Relaxed structures: Pm-3m TiIr3(111) on Pm-3m HoTl(111)

1 cell of TiIr3(111) on 1 of HoTl(111), with [01-1] along [10-1]; the film is strained by −2.9% and −2.9% in the plane and +1.2% along its normal. The learned potential PET-MAD placed the film on the substrate, for up to three pairs of terminations. DFT then relaxed up to 6 Å on each side of the interface, with the rest of the substrate held and the rest of the film rigid, and the same atoms of each slab alone.

The interface (6 Ho, 18 Ir, 6 Ti and 6 Tl atoms), relaxed in r2SCAN+rVV10:
36
Lattice="5.2765 0 0 -2.6383 4.5696 0 0 0 38.4" pbc="T T F"
Ho 0.002 0.002 6.723
Tl 0.002 3.047 7.227
Ho 2.638 1.521 8.614
Tl 0.002 0 9.819
Ho 0 3.045 10.819
Tl 2.638 1.523 11.97
Ho 0 0 13.047
Tl -0.004 3.051 14.223
Ho 2.637 1.527 15.178
Tl -0.006 0.011 16.294
Tl 2.623 1.546 18.118
Ho -0.01 3.067 18.064
Ir 2.651 0.025 20.481
Ir 1.339 2.289 20.5
Ir 3.955 2.285 20.481
Ti 0.006 0.013 20.582
Ir 0.011 1.531 22.723
Ir -1.311 3.82 22.722
Ir 1.332 3.82 22.723
Ti 2.649 1.534 22.782
Ir 1.331 0.772 24.973
Ir 3.969 0.772 24.966
Ti 0.012 3.056 25.001
Ir 2.65 3.056 24.973
Ti 0.018 0.006 27.228
Ir 2.656 0.007 27.227
Ir -1.301 2.29 27.227
Ir 1.337 2.291 27.228
Ir 0.017 1.526 29.459
Ti 2.654 1.529 29.518
Ir -1.304 3.818 29.46
Ir 1.341 3.817 29.46
Ti 0.019 3.054 31.569
Ir 1.351 0.774 31.675
Ir 3.966 0.773 31.676
Ir 2.659 3.04 31.676

The slab of Pm-3m HoTl(111) alone (6 Ho and 6 Tl atoms), relaxed in r2SCAN+rVV10:
12
Lattice="5.2765 0 0 -2.6383 4.5696 0 0 0 25.6" pbc="T T F"
Ho 0.002 0.002 6.953
Tl 0.002 3.047 7.457
Ho 2.638 1.521 8.844
Tl 0.002 0 10.049
Ho 0 3.045 11.049
Tl 2.638 1.523 12.2
Ho 0 0 13.277
Tl 0.006 3.044 14.298
Ho 2.642 1.522 15.387
Tl -2.626 4.564 16.68
Ho 0.007 3.044 17.496
Tl 2.641 1.523 18.561

The strained slab of Pm-3m TiIr3(111) alone (18 Ir and 6 Ti atoms), relaxed in r2SCAN+rVV10:
24
Lattice="5.2765 0 0 -2.6383 4.5696 0 0 0 25.6" pbc="T T F"
Ir 2.628 0.05 7.237
Ir 1.319 2.303 7.224
Ir 3.924 2.295 7.237
Ti -0.006 0.021 7.256
Ir -0.003 1.538 9.433
Ti 2.633 1.544 9.405
Ir -1.327 3.83 9.43
Ir 1.32 3.83 9.433
Ir 1.318 0.779 11.669
Ir 3.957 0.78 11.662
Ti 0.002 3.063 11.712
Ir 2.638 3.065 11.669
Ti 0.005 0.014 13.921
Ir 2.643 0.016 13.92
Ir -1.313 2.299 13.92
Ir 1.325 2.299 13.921
Ir 0.004 1.535 16.152
Ti 2.641 1.538 16.211
Ir -1.317 3.826 16.154
Ir 1.329 3.825 16.153
Ti 0.006 3.062 18.262
Ir 1.339 0.783 18.368
Ir 3.954 0.781 18.369
Ir 2.646 3.048 18.369

The interface (6 Ho, 18 Ir, 6 Ti and 6 Tl atoms), relaxed in r2SCAN+rVV10:
36
Lattice="5.2765 0 0 -2.6383 4.5696 0 0 0 38.4" pbc="T T F"
Tl 0 3.052 6.642
Ho 2.638 1.524 7.604
Tl 5.273 0 8.484
Ho -0.003 3.045 9.844
Tl 2.639 1.525 10.898
Ho 0 0 12.019
Tl 0 3.046 13.097
Ho 2.633 1.521 14.376
Tl 2.632 4.566 15.188
Ho -0.011 3.044 16.381
Tl 2.625 1.519 17.965
Ho 2.628 4.563 18.291
Ir 1.319 0.781 20.576
Ir 3.904 0.777 20.574
Ti -0.023 3.045 20.586
Ir 2.608 3.015 20.576
Ir -0.035 1.534 22.781
Ir -1.35 3.81 22.781
Ir 1.279 3.81 22.78
Ti 2.605 1.527 22.88
Ir 2.603 0.003 25.042
Ir 1.282 2.29 25.035
Ir 3.924 2.29 25.043
Ti 5.242 0.004 25.054
Ir 1.277 0.771 27.294
Ir 3.913 0.77 27.294
Ti -0.044 3.055 27.295
Ir 2.594 3.055 27.295
Ir -0.042 1.537 29.528
Ir -1.358 3.815 29.527
Ir 1.273 3.817 29.526
Ti 2.593 1.534 29.585
Ti 5.234 0.009 31.636
Ir 2.595 0.02 31.743
Ir 1.289 2.285 31.742
Ir 3.904 2.285 31.743

The slab of Pm-3m HoTl(111) alone (6 Ho and 6 Tl atoms), relaxed in r2SCAN+rVV10:
12
Lattice="5.2765 0 0 -2.6383 4.5696 0 0 0 25.6" pbc="T T F"
Tl 0 3.052 6.952
Ho 2.638 1.524 7.914
Tl 5.273 0 8.795
Ho -0.003 3.045 10.155
Tl 2.639 1.525 11.209
Ho 0 0 12.33
Tl 0 3.046 13.407
Ho 2.632 1.524 14.515
Tl 5.268 0 15.53
Ho -0.009 3.044 16.747
Tl 2.635 1.516 18.113
Ho 2.636 4.563 18.585
